Relaxed surfaces of Sc3IrO7 (C2221)

Miller indices refer to the conventional cell with roughly a = 7.2 Å, b = 10.1 Å, c = 7.0 Å. A slab's termination, or an adsorbate's site, needn't be the most stable one. Unless it was free, the lattice is the bulk crystal's, which may come from another functional.

A (210) slab (16 Ir, 112 O and 48 Sc atoms, net moment 0.3 μB), relaxed in r2SCAN with the first 64 atoms held:
176
Lattice="6.954 0 0 0 21.1389 0 0 0 28.1618" pbc="T T F"
O 5.216 18.861 11.729
O 1.739 18.787 11.756
Sc 5.183 1.995 11.96
O 3.286 13.739 11.972
Sc 1.771 12.287 12.06
O 0.245 13.721 12.1
O 3.722 11.216 12.155
Sc 5.248 12.65 12.196
Sc 1.706 1.803 12.296
O 6.763 11.198 12.284
O 1.739 6.076 12.526
O 5.216 6.15 12.5
Sc 0 4.762 12.74
O 1.739 16.208 12.684
O 3.668 0.82 12.817
O 6.709 0.916 12.905
O 3.232 8.772 13.034
Ir 0 15.41 12.96
Ir 3.477 15.417 12.979
O 0.191 8.868 13.122
Sc 3.477 4.927 13.199
O 5.216 14.619 13.255
O 1.739 3.539 13.439
O 5.216 3.613 13.412
Sc 5.183 7.886 13.643
Sc 1.771 18.178 13.743
O 3.286 19.629 13.655
O 3.722 17.106 13.838
O 0.245 19.612 13.784
Sc 5.248 18.54 13.879
Sc 1.706 7.693 13.979
O 6.763 17.088 13.967
O 1.739 11.966 14.21
O 5.216 12.04 14.183
O 1.739 0.959 14.367
Sc 0 10.652 14.423
O 3.668 6.71 14.5
Ir 0 0.162 14.643
O 6.709 6.806 14.588
Ir 3.477 0.168 14.662
O 3.232 14.663 14.717
O 0.191 14.759 14.805
Sc 3.477 10.817 14.882
O 5.216 20.509 14.938
O 1.739 9.429 15.122
O 5.216 9.503 15.096
O 3.286 4.381 15.338
Sc 5.183 13.776 15.327
Sc 1.771 2.929 15.426
O 3.722 1.857 15.522
O 0.245 4.363 15.467
Sc 5.248 3.291 15.562
O 6.763 1.839 15.65
Sc 1.706 13.583 15.662
O 1.739 17.856 15.893
O 5.216 17.93 15.866
O 1.739 6.85 16.05
Sc 0 16.542 16.107
O 3.668 12.6 16.183
Ir 0 6.052 16.326
Ir 3.477 6.059 16.345
O 6.709 12.696 16.271
O 3.232 20.553 16.4
O 0.191 20.649 16.488
O 5.515 9.882 7.343
O 4.491 20.633 7.388
O 5.556 18.2 7.65
O 3.824 3.898 7.831
O 1.746 9.757 7.89
Ir 3.844 19.054 7.883
O 6.36 4.295 7.976
O 0.005 12.693 8.045
O 2.002 19.863 7.979
O 3.515 12.658 8.085
Ir 0.291 18.913 8.077
Sc 6.849 8.715 8.199
Sc 3.318 8.447 8.345
Sc 1.752 11.699 8.327
O 1.784 7.145 8.367
Sc 5.253 11.549 8.399
O 5.168 7.516 8.626
O 0.168 1.829 8.665
O 3.292 1.629 8.836
Sc 5.25 0.868 8.893
Sc 1.65 0.561 8.97
O 5.236 15.239 9.143
O 3.317 17.834 9.128
O 6.789 20.454 9.129
O 1.72 4.345 9.446
Ir 3.48 3.588 9.493
Ir 6.938 3.66 9.488
O 1.748 15.228 9.486
O 3.88 10.211 9.578
O 6.574 10.305 9.636
Sc 3.518 13.99 9.628
Sc 6.949 13.996 9.574
O 0.155 18.067 9.752
O 5.225 2.808 9.892
Sc 5.208 16.939 10.042
O 1.726 12.649 10.089
Sc 1.733 6.377 10.207
O 5.263 12.838 10.199
O 3.735 5.292 10.285
O 0.27 7.879 10.418
O 3.184 7.867 10.435
Sc 5.249 6.748 10.462
O 6.772 5.332 10.567
Sc 1.779 16.862 10.569
O 5.052 0.224 10.749
O 1.752 0.148 10.935
O 3.191 2.832 11.236
O 1.742 10.226 11.183
O 3.729 16.243 11.235
O 6.712 16.183 11.247
Sc 0.009 19.853 11.226
Ir 0.001 9.546 11.283
Ir 3.49 9.559 11.288
O 0.191 2.952 11.371
O 5.219 8.755 11.598
Sc 3.495 20.179 11.647
Sc 3.491 16.833 16.451
O 5.216 5.259 16.552
O 5.238 15.418 16.773
O 1.559 15.396 16.902
Sc 1.761 8.781 17.014
Sc 5.208 19.762 16.984
O 3.248 10.272 17.087
O 3.717 7.761 17.342
Sc 5.235 9.205 17.3
O 6.728 7.775 17.351
Sc 1.73 19.587 17.39
O 1.812 2.625 17.518
O 5.123 2.637 17.568
O 0.394 10.274 17.63
O 1.728 12.911 17.788
O 3.67 18.543 17.795
Sc 0.004 1.581 17.972
O 6.852 18.361 17.991
O 0.322 5.359 18.073
O 3.154 5.356 18.052
Ir 3.425 12.031 18.061
Ir 6.901 12.173 18.121
O 5.174 11.235 18.24
O 5.275 0.038 18.503
Sc 3.443 1.531 18.504
O 1.585 0.198 18.582
O 3.316 16.322 18.567
Sc 1.83 14.834 18.764
Sc 5.092 15.109 18.763
O 6.738 13.962 18.908
Sc 5.234 4.101 18.98
O 3.669 13.781 19.016
Sc 1.721 4.11 19.121
O 1.771 8.443 19.224
O 6.927 3.077 19.427
Sc 0.082 6.937 19.358
Sc 3.439 6.962 19.376
Sc 1.568 10.378 19.448
O 5.139 8.765 19.494
O 1.943 18.832 19.513
O 3.507 3.219 19.601
Ir 3.763 17.974 19.64
O 5.23 6.05 19.779
O 5.408 16.931 19.834
Ir 0.198 17.86 19.756
O 3.245 11.266 20.011
O 0.899 16.214 20.046
O 1.751 6 20.135
Sc 5.112 10.55 20.147
O 6.953 11.353 20.124
O 3.431 0.589 20.458
Sc 1.643 20.816 20.486
Sc 5.202 20.828 20.505
O 6.905 0.464 20.997
O 6.855 19.092 20.995
O 4.082 19.041 21.061

A (101) slab (12 Ir, 84 O and 36 Sc atoms, net moment 0.2 μB), relaxed in r2SCAN with the first 58 atoms held:
132
Lattice="9.9455 0 0 0 9.9779 0 0 0 29.8607" pbc="T T F"
O 6.271 1.255 11.984
O 8.708 6.199 12.103
O 3.675 1.597 12.335
O 1.309 3.635 12.437
O 5.817 3.635 12.437
O 8.558 3.635 12.437
O 1.238 6.466 12.376
O 3.664 8.624 12.437
O 6.36 8.624 12.437
O 9.101 8.624 12.437
O 1.238 0.804 12.497
O 3.675 5.673 12.539
O 8.708 1.07 12.771
O 6.271 6.014 12.89
Sc 0 5.021 13.514
Sc 7.312 2.419 13.573
Sc 7.607 7.453 13.619
Ir 4.973 4.854 13.677
Sc 2.634 7.229 13.748
Ir 0 9.828 13.691
Sc 2.339 2.285 13.794
Sc 4.973 9.661 13.853
O 1.298 8.668 14.477
O 3.735 3.634 14.596
O 8.647 9.009 14.828
O 0.844 1.069 14.93
O 3.585 1.069 14.93
O 6.282 1.069 14.93
O 6.21 3.9 14.87
O 1.387 6.058 14.93
O 4.129 6.058 14.93
O 8.637 6.058 14.93
O 8.647 3.107 15.032
O 6.21 8.216 14.991
O 3.735 8.483 15.265
O 1.298 3.449 15.384
Sc 4.973 2.456 16.007
Sc 2.634 4.888 16.113
Sc 2.339 9.832 16.067
Ir 0 2.288 16.17
Sc 7.607 4.663 16.241
Ir 4.973 7.263 16.184
Sc 0 7.095 16.347
Sc 7.312 9.697 16.287
O 6.271 6.102 16.971
O 8.708 1.068 17.09
O 3.675 6.443 17.322
O 1.238 1.334 17.363
O 3.664 3.493 17.424
O 6.36 3.493 17.424
O 9.101 3.493 17.424
O 1.309 8.481 17.424
O 5.817 8.481 17.424
O 8.558 8.481 17.424
O 3.675 0.542 17.526
O 1.238 5.651 17.484
O 8.708 5.917 17.758
O 6.271 0.883 17.877
O 9.362 3.666 7.41
O 3.554 1.062 7.618
O 1.405 6.015 7.577
O 6.217 4.19 7.706
O 8.835 9.198 7.668
O 6.408 1.077 7.834
O 8.673 6.231 8.114
Sc 7.574 3.017 8.449
Ir 4.993 0.297 8.517
Ir 0.066 5.011 8.485
Sc 7.67 7.907 8.48
Sc 2.301 7.308 8.915
Sc 2.65 2.346 8.971
Sc 9.8 9.93 9.149
Sc 5.187 4.868 9.165
O 1.472 3.908 9.278
O 3.766 8.79 9.371
O 6.23 9.096 9.669
O 8.805 4.124 9.842
O 3.608 6.222 9.846
O 1.371 1.247 9.886
O 8.585 1.273 10.031
O 0.84 6.151 9.983
O 6.321 6.285 10.043
O 4.106 1.069 10.059
O 6.333 3.371 10.092
O 8.665 8.433 10.098
O 3.769 3.606 10.234
O 1.266 8.621 10.221
Sc 5.056 7.738 10.846
Sc 2.319 4.968 11.084
Ir 4.998 2.396 11.204
Ir 9.943 7.402 11.201
Sc 2.628 9.966 11.182
Sc 9.798 2.382 11.346
Sc 7.383 4.875 11.296
Sc 7.549 9.835 11.288
Sc 0.041 9.814 18.432
Sc 7.578 2.337 18.56
Sc 7.382 7.246 18.577
Ir 4.981 9.714 18.65
Ir 9.925 4.697 18.686
Sc 2.721 2.011 18.765
Sc 4.915 4.425 18.837
Sc 2.242 7.075 18.775
O 1.323 3.421 19.401
O 3.644 8.47 19.39
O 8.657 0.87 19.814
O 1.45 0.787 19.933
O 6.183 3.039 19.919
O 3.513 5.808 19.938
O 6.278 5.828 19.898
O 0.85 5.854 19.926
O 6.19 8.665 19.865
O 4.193 0.875 20.013
O 8.692 3.689 19.999
O 8.635 7.946 20.24
O 3.734 3.289 20.319
O 1.278 8.139 20.508
Sc 4.752 7.223 20.644
Sc 0.219 2.247 20.654
Sc 7.59 9.599 20.893
Sc 2.182 4.487 21.095
Sc 7.186 4.524 21.109
Sc 2.794 9.492 21.088
Ir 5.037 2.172 21.353
Ir 9.926 6.833 21.354
O 6.436 0.966 21.768
O 1.096 3.182 22.026
O 8.423 6.009 21.998
O 3.949 8.243 22.006
O 5.721 3.629 22.304
O 1.298 6.061 22.33
O 3.754 1.396 22.376

A (221) slab (16 Ir, 112 O and 48 Sc atoms), relaxed in r2SCAN with the first 70 atoms held:
176
Lattice="12.252 0 0 4.1789 15.0721 0 0 0 25.4819" pbc="T T F"
O 7.252 7.709 10.742
O 13.378 7.709 10.742
Sc 5.984 9.549 10.847
Sc 12.11 9.549 10.847
O 2.171 2.172 11.101
O 8.297 2.172 11.101
Sc 9.143 11.272 11.149
Sc 15.269 11.272 11.149
O 8.341 13.38 11.193
O 14.467 13.38 11.193
Sc 6.907 3.717 11.361
Sc 13.033 3.717 11.361
O 3.911 9.432 11.623
O 10.037 9.432 11.623
O 4.722 3.503 11.789
O 10.848 3.503 11.789
O 5.902 5.666 11.757
O 12.028 5.666 11.757
Sc 6.268 12.91 11.822
Sc 12.394 12.91 11.822
Ir 4.042 5.301 11.997
Ir 10.168 5.301 11.997
O 7.188 10.935 12.04
O 13.314 10.935 12.04
O 5.064 14.733 11.969
O 11.19 14.733 11.969
O 3.351 7.092 12.219
O 9.477 7.092 12.219
O 4.278 1.136 12.311
O 10.404 1.136 12.311
O 2.153 4.929 12.391
O 8.279 4.929 12.391
Sc 7.292 6.938 12.672
Sc 13.418 6.938 12.672
O 5.921 8.522 12.81
O 12.047 8.522 12.81
O 3.795 12.216 12.849
O 9.921 12.216 12.849
Sc 9.236 14.336 12.835
Sc 15.362 14.336 12.835
O 0.821 2.887 13.266
O 6.947 2.887 13.266
Ir 4.031 8.503 13.352
Ir 10.157 8.503 13.352
O 7.252 14.126 13.422
O 13.378 14.126 13.422
Sc 1.805 0.894 13.527
Sc 7.931 0.894 13.527
Sc 4.964 2.617 13.828
Sc 11.09 2.617 13.828
O 8.297 8.589 13.78
O 14.423 8.589 13.78
O 4.162 4.724 13.873
O 10.288 4.724 13.873
Sc 6.907 10.134 14.041
Sc 13.033 10.134 14.041
O 5.858 0.777 14.303
O 11.984 0.777 14.303
O 5.902 12.083 14.437
O 12.028 12.083 14.437
Sc 2.089 4.255 14.502
Sc 8.215 4.255 14.502
O 4.722 9.92 14.469
O 10.848 9.92 14.469
O 7.011 6.077 14.649
O 13.137 6.077 14.649
O 3.01 2.28 14.719
O 9.136 2.28 14.719
Ir 4.042 11.718 14.677
Ir 10.168 11.718 14.677
O 8.288 9.781 6.538
O 14.414 9.782 6.538
O 7.764 14.517 7.488
O 13.89 14.517 7.488
O 1.243 2.133 7.551
O 7.369 2.133 7.55
Sc 2.99 1.454 7.717
Sc 9.116 1.454 7.717
O 6.382 11.722 7.672
O 12.508 11.721 7.672
Ir 7.853 10.638 7.916
Ir 13.979 10.638 7.916
O 5.169 5.257 7.976
O 11.295 5.257 7.976
Sc 6.042 3.445 8.387
Sc 12.168 3.445 8.387
O 2.139 6.871 8.422
O 8.265 6.871 8.422
Sc 3.171 5.124 8.533
Sc 9.297 5.124 8.533
O 3.899 2.996 8.644
O 10.025 2.996 8.644
Sc 4.912 12.512 8.777
Sc 11.038 12.512 8.777
O 8.835 12.115 8.868
O 14.961 12.115 8.868
O 10.062 14.348 9.062
O 16.188 14.348 9.062
Sc 6.365 6.616 9.221
Sc 12.491 6.616 9.221
Ir 8.133 13.939 9.218
Ir 14.259 13.939 9.218
O 5.066 8.276 9.444
O 11.192 8.276 9.444
O 7.329 4.542 9.457
O 13.455 4.542 9.457
O 3.166 0.641 9.585
O 9.292 0.641 9.585
O 8.199 9.901 9.615
O 14.325 9.901 9.615
O 6.256 13.597 9.789
O 12.382 13.597 9.789
Sc 3.101 7.9 10
Sc 9.227 7.9 10
O 5.944 2.148 10.066
O 12.07 2.148 10.066
Sc 1.062 0.496 10.17
Sc 7.188 0.496 10.17
O 3.796 5.859 10.188
O 9.922 5.859 10.188
O 4.992 11.463 10.426
O 11.118 11.463 10.426
Ir 4.014 2.089 10.641
Ir 10.14 2.089 10.641
O 4.251 7.479 14.95
O 8.264 11.32 14.872
O 14.39 11.319 14.873
O 10.376 7.479 14.95
O 9.46 13.509 14.98
O 15.586 13.509 14.979
Sc 7.283 13.292 15.448
Sc 13.409 13.291 15.449
O 5.935 15 15.448
O 12.061 14.999 15.448
Sc 5.153 5.743 15.541
Sc 11.279 5.743 15.541
O 6.004 3.724 15.746
O 12.129 3.723 15.747
O 6.818 9.376 15.996
O 12.944 9.375 15.996
Sc 7.768 7.526 16.084
Sc 13.894 7.525 16.084
Ir 10.178 14.954 16.122
Ir 16.304 14.953 16.122
O 3.047 5.303 16.276
O 9.174 5.3 16.278
O 4.148 0.061 16.395
O 10.274 0.059 16.395
Sc 4.837 8.822 16.426
Sc 10.963 8.822 16.426
O 4.129 11.096 16.498
O 10.255 11.096 16.498
Sc 2.735 1.469 16.553
Sc 8.861 1.467 16.551
O 5.941 7.083 16.882
O 12.067 7.082 16.883
Sc 8.251 10.664 16.85
Sc 14.377 10.663 16.85
O 0.629 1.512 17.02
O 6.757 1.515 17.02
O 2.974 8.633 17.151
O 9.1 8.632 17.151
O 7.411 12.338 17.16
O 13.537 12.337 17.16
O 4.095 2.734 17.279
O 10.217 2.732 17.282
O 4.542 13.951 17.434
O 10.668 13.955 17.437
Ir 6.016 3.216 17.616
Ir 12.139 3.212 17.615
Sc 3.292 4.413 17.965
Sc 9.418 4.411 17.968
O 1.633 3.465 18.297
O 7.757 3.469 18.307
O 11.385 4.549 18.629
O 5.259 4.554 18.625

A (100) slab (8 Ir, 56 O and 24 Sc atoms), relaxed in r2SCAN with the first 36 atoms held:
88
Lattice="6.954 0 0 0 9.9455 0 0 0 29.2108" pbc="T T F"
O 3.668 1.238 11.709
O 3.286 8.708 11.709
O 6.709 1.298 11.825
O 0.245 8.647 11.825
Sc 0 4.973 12.971
Ir 0 0 13.205
Ir 3.477 0 13.225
O 1.739 0.844 13.215
O 1.739 3.585 13.215
O 5.216 3.664 13.215
O 1.739 6.282 13.215
O 5.216 6.36 13.215
O 5.216 9.101 13.215
Sc 3.477 4.973 13.459
O 3.722 1.298 14.605
O 3.232 8.647 14.605
O 6.763 1.238 14.721
O 0.191 8.708 14.721
Sc 1.771 2.339 14.879
Sc 5.183 7.607 14.879
Sc 5.248 2.634 15.129
Sc 1.706 7.312 15.129
O 3.286 3.735 15.287
O 3.668 6.21 15.287
O 0.245 3.675 15.402
O 6.709 6.271 15.402
Sc 0 0 16.549
O 1.739 1.309 16.793
O 5.216 1.387 16.793
O 5.216 4.129 16.793
Ir 0 4.973 16.783
Ir 3.477 4.973 16.803
O 1.739 5.817 16.793
O 1.739 8.558 16.793
O 5.216 8.637 16.793
Sc 3.477 0 17.036
O 6.953 8.592 7.545
O 6.899 1.339 7.63
O 3.525 0.986 7.841
O 3.513 6.541 7.918
Sc 1.81 2.119 7.989
O 3.257 3.688 8.043
Sc 5.301 7.531 8.011
Sc 5.112 2.265 8.078
Sc 1.512 7.294 8.055
O 6.69 6.18 8.175
O 0.504 3.712 8.326
Sc 0.002 9.904 9.178
Ir 3.473 4.982 9.429
O 1.82 8.571 9.5
O 5.216 4.031 9.555
Ir 0.006 4.892 9.619
O 1.732 5.84 9.598
O 5.184 8.625 9.647
O 5.282 1.308 9.72
O 1.671 1.268 9.772
Sc 3.489 0.103 9.856
O 3.803 6.26 10.831
O 3.214 3.678 10.876
O 6.757 6.2 11.083
O 0.142 3.719 11.199
Sc 5.167 2.678 11.325
Sc 1.79 7.324 11.28
Sc 1.695 2.364 11.577
Sc 5.249 7.6 11.561
O 0.225 3.692 18.25
O 3.216 3.711 18.231
O 3.741 6.232 18.226
O 6.717 6.233 18.247
Sc 5.148 2.695 18.473
Sc 1.804 7.251 18.468
O 3.673 1.242 18.914
Sc 1.731 2.451 18.946
O 3.286 8.691 18.916
Sc 5.223 7.497 18.961
O 6.484 1.672 19.72
O 0.429 8.282 19.668
Sc 0.001 4.965 20.037
O 5.182 3.802 20.105
Sc 3.47 4.969 20.095
O 1.765 6.146 20.098
Ir 6.938 0 20.17
O 1.707 0.73 20.231
O 5.222 9.209 20.286
Ir 3.463 9.943 20.418
O 1.77 3.665 20.452
O 5.184 6.278 20.453
O 3.433 0.007 22.127

A (130) slab (16 Ir, 112 O and 48 Sc atoms), relaxed in r2SCAN with the first 72 atoms held:
176
Lattice="6.954 0 0 0 23.6582 0 0 0 27.4489" pbc="T T F"
O 1.739 4.757 11.454
O 1.739 16.586 11.454
O 3.722 6.209 11.627
O 3.722 18.038 11.627
O 6.763 6.288 11.73
O 6.763 18.118 11.73
O 5.216 0.606 11.904
O 5.216 12.435 11.904
O 1.739 0.573 11.975
Sc 5.183 10.265 12.034
O 1.739 12.402 11.975
Sc 5.183 22.094 12.034
Ir 0 4.393 12.216
Ir 3.477 4.411 12.225
Ir 0 16.222 12.216
Ir 3.477 16.24 12.225
Sc 1.706 10.368 12.407
Sc 1.706 22.197 12.407
O 1.739 8.198 12.537
O 5.216 8.231 12.466
O 1.739 20.027 12.537
O 5.216 20.061 12.466
O 3.286 2.515 12.711
O 3.286 14.345 12.711
O 0.245 2.595 12.814
O 0.245 14.424 12.814
O 5.216 4.047 12.986
O 5.216 15.876 12.986
O 3.668 10.049 13.472
O 6.709 10.179 13.466
O 3.668 21.878 13.472
O 6.709 22.008 13.466
Sc 5.248 1.909 13.643
Sc 0 7.427 13.622
Sc 5.248 13.738 13.643
Sc 0 19.256 13.622
Sc 1.771 1.558 13.806
Sc 3.477 7.869 13.827
Sc 1.771 13.387 13.806
Sc 3.477 19.698 13.827
O 3.232 5.118 13.983
O 0.191 5.248 13.976
O 3.232 16.947 13.983
O 0.191 17.077 13.976
O 1.739 11.249 14.462
O 1.739 23.078 14.462
O 3.722 0.873 14.635
O 3.722 12.702 14.635
O 6.763 0.952 14.738
O 6.763 12.781 14.738
O 5.216 7.098 14.912
O 5.216 18.927 14.912
Sc 5.183 4.928 15.042
O 1.739 7.065 14.983
Sc 5.183 16.757 15.042
O 1.739 18.894 14.983
Ir 0 10.885 15.224
Ir 3.477 10.903 15.233
Ir 0 22.714 15.224
Ir 3.477 22.733 15.233
Sc 1.706 5.032 15.415
Sc 1.706 16.861 15.415
O 1.739 2.862 15.545
O 5.216 2.895 15.474
O 1.739 14.691 15.545
O 5.216 14.724 15.474
O 3.286 9.008 15.719
O 3.286 20.837 15.719
O 0.245 9.087 15.822
O 0.245 20.916 15.822
O 5.216 10.54 15.994
O 5.216 22.369 15.994
O 3.629 8.864 7.582
O 6.2 10.252 7.615
O 3.629 20.694 7.582
O 6.2 22.081 7.615
Sc 5.412 0.534 7.858
O 5.269 2.488 7.89
Sc 5.412 12.363 7.858
O 5.269 14.318 7.89
Sc 3.386 6.899 8.223
Sc 3.386 18.728 8.223
O 1.719 10.503 8.694
O 1.719 22.332 8.694
O 1.989 5.67 8.856
O 5 6.014 8.884
O 3.857 11.772 8.851
O 1.989 17.5 8.856
O 5 17.844 8.884
O 3.857 23.602 8.851
Sc 5.282 3.987 9.125
Sc 5.282 15.816 9.125
Ir 3.419 9.85 9.151
Ir 6.953 9.96 9.228
Ir 3.419 21.679 9.151
Ir 6.953 21.789 9.228
O 6.651 0.215 9.261
O 6.651 12.044 9.261
Sc 1.852 3.798 9.64
Sc 1.852 15.627 9.64
O 0.352 8.143 9.68
O 0.352 19.972 9.68
O 1.86 1.853 9.78
O 1.861 13.682 9.78
O 3.19 7.971 9.887
O 5.177 9.385 9.945
O 3.19 19.8 9.887
O 5.177 21.214 9.945
O 6.791 3.478 10.331
O 6.791 15.307 10.331
O 3.793 3.602 10.358
O 3.793 15.432 10.358
Sc 5.277 7.323 10.648
Sc 5.278 19.152 10.648
Sc 3.348 0.917 10.765
Sc 1.713 6.931 10.841
Sc 3.349 12.746 10.765
Sc 1.713 18.76 10.841
Sc 0.197 1.292 10.885
Sc 0.197 13.122 10.885
O 0.177 10.429 11.047
O 3.241 10.574 10.993
O 0.177 22.259 11.047
O 3.241 22.403 10.993
O 3.654 4.867 16.401
O 3.654 16.696 16.401
O 6.718 4.723 16.456
O 6.718 16.552 16.456
Sc 3.674 2.175 16.564
Sc 5.19 8.365 16.607
Sc 3.674 14.004 16.564
Sc 5.19 20.194 16.607
Sc 6.825 2.55 16.684
Sc 6.826 14.379 16.684
Sc 1.801 7.973 16.801
Sc 1.8 19.802 16.801
O 0.316 11.694 17.091
O 3.314 11.818 17.118
O 0.316 23.523 17.091
O 3.314 23.647 17.118
O 1.7 5.911 17.504
O 1.7 17.74 17.504
O 6.667 7.325 17.562
O 6.667 19.154 17.562
O 5.337 1.615 17.669
O 5.338 13.444 17.669
O 3.829 7.154 17.768
Sc 5.329 11.499 17.808
O 3.829 18.983 17.769
Sc 5.329 23.328 17.808
O 3.174 3.253 18.188
Ir 3.476 5.337 18.221
O 3.174 15.082 18.188
Ir 3.476 17.166 18.221
Ir 6.896 5.446 18.298
Sc 1.805 11.309 18.324
Ir 6.896 17.276 18.298
Sc 1.805 23.138 18.324
O 0.38 3.524 18.598
O 1.523 9.282 18.565
O 5.466 9.626 18.593
O 0.38 15.353 18.598
O 1.523 21.111 18.565
O 5.466 21.455 18.593
O 5.196 4.794 18.755
O 5.196 16.623 18.755
Sc 6.863 8.398 19.226
Sc 6.863 20.227 19.226
O 1.792 0.979 19.559
Sc 1.935 2.934 19.591
O 1.792 12.808 19.559
Sc 1.935 14.763 19.591
O 2.723 5.045 19.834
O 2.723 16.874 19.834
O 0.152 6.432 19.867
O 0.152 18.261 19.867

A (111) slab (12 Ir, 84 O and 36 Sc atoms), relaxed in r2SCAN with the first 48 atoms held:
132
Lattice="9.9779 0 0 4.8465 11.1257 0 0 0 28.0302" pbc="T T F"
O 3.777 0.196 11.664
O 11.19 5.759 11.664
O 8.766 0.681 11.908
O 6.201 6.244 11.908
O 1.398 0.398 12.273
O 8.81 5.961 12.273
Ir 9.971 4.448 12.394
Ir 7.405 10.011 12.394
Sc 5.164 4.369 12.552
Sc 12.576 9.932 12.552
O 11.191 2.93 12.661
O 8.625 8.493 12.661
O 3.777 2.646 12.893
O 11.19 8.209 12.893
O 8.766 3.132 13.137
O 6.201 8.695 13.137
O 6.342 2.63 13.259
O 3.776 8.193 13.259
Sc 4.993 1.023 13.35
Sc 12.405 6.586 13.35
Sc 9.937 1.266 13.524
Sc 7.371 6.828 13.524
O 10.925 5.02 14.016
O 8.359 10.583 14.016
O 6.608 4.966 14.124
O 3.777 5.056 14.102
O 14.02 10.529 14.124
O 11.19 10.619 14.102
Sc 2.391 3.404 14.478
Sc 9.803 8.967 14.478
Ir 7.562 3.324 14.636
Ir 4.996 8.887 14.636
O 8.381 1.654 15.071
O 5.815 7.217 15.071
O 1.354 1.599 15.157
O 8.766 7.162 15.157
O 4.305 1.563 15.253
O 11.717 7.125 15.253
Sc 5.128 5.369 15.776
Sc 12.54 10.932 15.776
Sc 2.749 0.09 15.867
O 8.722 4.132 15.921
Sc 10.161 5.653 15.867
O 6.157 9.695 15.921
O 6.343 3.523 16.122
O 13.755 9.086 16.122
O 11.332 4.009 16.366
O 8.766 9.572 16.366
O 7.159 2.024 6.643
O 4.59 7.593 6.647
O 2.968 2.493 7.435
O 10.38 8.056 7.435
Ir 7.247 1.027 7.998
Ir 4.68 6.591 7.998
O 3.221 5.472 8.309
O 10.633 11.036 8.31
Sc 2.351 0.89 8.374
Sc 9.764 6.453 8.373
O 8.422 4.833 8.469
O 5.584 4.954 8.48
O 5.857 10.396 8.469
O 12.996 10.516 8.48
Sc 4.094 3.449 8.637
Sc 11.506 9.012 8.636
O 10.957 4.832 8.901
O 8.392 10.394 8.902
Sc 9.686 3.355 9.044
Sc 7.12 8.918 9.044
O 8.392 1.669 9.344
O 5.827 7.232 9.344
O 1.1 1.715 9.737
O 3.976 1.671 9.687
O 11.389 7.234 9.687
O 8.512 7.277 9.737
Sc 7.084 5.433 9.946
Sc 14.496 10.996 9.946
Ir 4.898 0.021 10.086
Ir 12.31 5.584 10.086
O 3.083 3.883 10.431
O 10.496 9.447 10.432
O 9.063 3.74 10.841
O 6.226 3.787 10.836
O 6.499 9.302 10.842
O 13.639 9.35 10.836
Sc 2.527 2.042 11.337
Sc 9.939 7.605 11.336
O 6.155 0.74 11.392
Sc 7.522 2.294 11.438
O 3.589 6.302 11.392
Sc 4.956 7.856 11.437
Ir 5.122 2.213 16.888
Sc 10.364 2.172 16.901
O 4.009 3.754 16.878
Sc 7.798 7.735 16.901
Ir 12.534 7.776 16.888
O 11.421 9.317 16.878
O 6.348 0.702 17.02
O 3.783 6.265 17.02
O 9.004 0.459 17.187
O 6.439 6.022 17.187
O 3.89 0.901 17.695
O 11.302 6.464 17.695
O 1.489 0.425 17.843
O 8.901 5.988 17.843
Sc 7.534 4.424 17.923
Sc 4.968 9.987 17.923
Sc 2.484 4.713 17.993
Sc 9.896 10.276 17.993
O 1.772 2.814 18.536
O 9.185 8.377 18.536
O 6.201 2.718 18.56
O 3.635 8.281 18.56
Sc 7.736 0.996 18.661
O 8.932 2.786 18.65
Sc 5.171 6.558 18.661
O 6.367 8.349 18.65
Ir 2.647 1.167 19.289
Ir 10.059 6.73 19.289
O 3.859 5.123 19.443
O 11.272 10.686 19.443
O 6.482 5.151 19.6
O 13.894 10.714 19.6
O 10.754 5.003 19.791
O 8.188 10.565 19.791
Sc 5.125 3.748 19.922
Sc 12.537 9.311 19.922
Sc 10.393 3.084 19.953
Sc 7.828 8.647 19.953
O 3.885 2.153 20.247
O 11.297 7.716 20.247
O 1.296 1.398 20.62
O 8.708 6.961 20.62
